Relaxed surfaces of CdTiO3 (Pnma)

Miller indices refer to the conventional cell with roughly a = 5.4 Å, b = 7.6 Å, c = 5.3 Å. A slab's termination, or an adsorbate's site, needn't be the most stable one. Unless it was free, the lattice is the bulk crystal's, which may come from another functional.

A (100) slab (8 Cd, 24 O and 8 Ti atoms), relaxed in r2SCAN with the first 16 atoms held:
40
Lattice="5.3072 0 0 0 7.6229 0 0 0 25.0474" pbc="T T F"
Cd 5.258 1.906 10.947
O 3.138 5.717 11.012
Ti 2.654 0 11.167
Ti 2.654 3.811 11.167
O 2.169 1.906 11.323
Cd 0.049 5.717 11.387
O 4.241 0.364 12.271
O 4.241 3.448 12.271
O 1.588 4.175 12.776
O 1.588 7.259 12.776
Cd 2.703 1.906 13.66
O 4.823 5.717 13.725
Ti 0 0 13.88
Ti 0 3.811 13.88
O 0.484 1.906 14.036
Cd 2.604 5.717 14.1
O 1.603 3.918 7.533
O 1.603 7.516 7.533
O 4.835 5.717 8.185
Cd 2.523 1.906 8.327
Cd 2.653 5.717 8.412
O 0.098 1.906 8.498
Ti 0.129 3.889 8.537
Ti 0.129 7.545 8.537
O 3.571 0.283 9.507
O 3.571 3.529 9.507
O 0.955 4.126 10.142
O 0.955 7.308 10.142
O 3.608 0.315 14.905
O 3.608 3.497 14.905
O 0.917 4.094 15.541
O 0.917 7.34 15.541
Ti 2.783 0.078 16.511
Ti 2.783 3.734 16.511
O 2.752 5.717 16.55
Cd 5.306 1.906 16.636
Cd 5.176 5.717 16.72
O 2.181 1.906 16.863
O 4.257 0.107 17.514
O 4.257 3.705 17.514

A (120) slab (32 Cd, 96 O and 32 Ti atoms), relaxed in r2SCAN:
160
Lattice="5.3072 0 0 0 26.5233 0 0 0 27.4806" pbc="T T F"
O 0.453 7.864 7.216
O 0.454 21.125 7.215
O 5.165 1.118 7.295
O 5.164 14.38 7.297
Cd 5.242 12.384 8.034
Cd 5.243 25.645 8.033
Cd 0.186 5.915 8.073
Cd 0.187 19.177 8.073
O 3.347 5.508 8.206
O 3.347 18.771 8.207
O 4.162 10.422 8.339
O 4.163 23.684 8.339
O 2.102 12.376 8.444
O 2.102 25.636 8.443
Ti 5.255 2.361 8.509
O 1.025 3.905 8.507
Ti 0.026 8.97 8.486
Ti 5.255 15.624 8.51
O 1.025 17.168 8.508
Ti 0.027 22.232 8.486
O 3.573 2.841 9.11
O 3.574 16.104 9.111
O 1.531 9.714 9.297
O 1.532 22.975 9.297
Ti 2.671 4.57 9.468
Ti 2.672 17.832 9.469
Ti 2.783 11.218 9.603
Ti 2.783 24.479 9.602
Cd 2.668 0.934 9.8
O 4.749 7.825 9.79
Cd 2.668 14.197 9.802
O 4.749 21.087 9.791
O 0.522 1.459 10.011
O 0.522 14.721 10.012
Cd 2.605 7.88 10.06
O 4.245 12.391 10.127
Cd 2.606 21.141 10.06
O 4.245 25.652 10.126
O 1.473 6.003 10.217
O 1.473 19.265 10.218
O 4.173 5.177 10.776
O 4.173 18.439 10.776
O 1.552 12.126 11.035
O 1.552 25.387 11.034
O 3.299 9.942 11.311
O 3.3 23.203 11.311
Cd 5.254 3.286 11.381
Ti 5.299 6.584 11.401
Cd 5.254 16.55 11.382
Ti 5.3 19.846 11.402
O 2.142 3.477 11.467
Cd 0.191 10.199 11.533
Ti 0.027 13.243 11.527
O 2.142 16.739 11.469
Cd 0.192 23.46 11.532
Ti 0.028 26.504 11.526
O 3.75 1.188 11.793
O 3.75 14.45 11.794
O 1.164 8.228 11.96
O 1.164 21.49 11.96
O 3.766 7.395 12.32
O 3.766 20.657 12.321
O 1.122 1.091 12.663
O 1.122 14.353 12.664
Ti 2.641 2.348 12.839
Cd 2.739 5.401 12.778
Ti 2.74 9.003 12.832
Ti 2.641 15.611 12.841
Cd 2.739 18.664 12.779
Ti 2.741 22.265 12.832
O 0.54 5.713 12.947
O 4.829 12.096 12.881
O 0.541 18.975 12.948
O 4.829 25.357 12.88
Cd 2.629 12.419 13.105
Cd 2.629 25.681 13.104
O 4.191 3.428 13.32
O 4.191 16.691 13.322
O 1.63 10.441 13.547
O 1.63 23.703 13.547
O 4.283 9.597 13.934
O 4.284 22.859 13.934
O 1.537 3.347 14.159
O 1.537 16.61 14.16
Cd 5.282 7.619 14.375
Cd 5.283 20.88 14.376
O 3.194 1.063 14.533
O 3.194 14.325 14.534
Ti 5.295 4.427 14.64
O 2.175 7.942 14.6
Ti 0.087 11.035 14.649
Ti 5.295 17.69 14.641
O 2.175 21.204 14.6
Ti 0.087 24.296 14.649
Cd 0.085 1.374 14.701
Cd 0.085 14.637 14.703
O 3.775 5.685 14.817
O 3.775 18.947 14.818
O 1.112 12.643 15.16
O 1.112 25.905 15.16
O 3.817 11.81 15.521
O 3.818 25.072 15.52
O 1.097 5.588 15.687
O 1.096 18.85 15.688
Cd 2.845 9.839 15.948
Cd 2.845 23.101 15.948
O 4.795 3.299 16.012
Ti 2.681 6.795 15.953
O 4.795 16.562 16.013
Ti 2.681 20.057 15.954
Ti 2.646 0.192 16.079
Cd 2.6 3.489 16.098
Ti 2.646 13.454 16.08
Cd 2.6 16.752 16.1
O 0.646 10.096 16.17
O 0.646 23.358 16.17
O 4.205 7.912 16.445
O 4.206 21.174 16.447
O 1.519 1.599 16.704
O 1.519 14.861 16.705
O 4.127 0.773 17.262
O 4.127 14.035 17.263
O 1.591 7.647 17.353
Cd 5.259 12.158 17.421
O 1.592 20.91 17.355
Cd 5.26 25.42 17.42
O 3.176 5.317 17.469
O 3.175 18.58 17.47
Cd 0.015 5.841 17.679
O 2.095 12.213 17.69
Cd 0.014 19.104 17.68
O 2.096 25.474 17.69
Ti 0.129 8.82 17.877
Ti 0.13 22.083 17.878
Ti 0.018 2.206 18.012
Ti 0.017 15.469 18.013
O 4.185 10.324 18.183
O 4.186 23.587 18.184
O 0.92 3.934 18.37
O 0.92 17.197 18.371
O 3.679 2.87 18.973
Ti 2.602 4.415 18.971
O 4.755 7.662 19.036
Ti 2.679 11.068 18.994
O 3.678 16.133 18.973
Ti 2.601 17.677 18.972
O 4.756 20.926 19.038
Ti 2.68 24.33 18.995
O 1.509 9.616 19.141
O 1.51 22.878 19.142
O 0.694 1.267 19.274
O 0.693 14.531 19.275
Cd 2.841 0.861 19.407
Cd 2.589 7.654 19.446
Cd 2.84 14.123 19.407
Cd 2.589 20.917 19.448
O 2.511 5.658 20.184
O 2.512 18.92 20.185
O 3.106 12.174 20.265
O 3.108 25.436 20.265
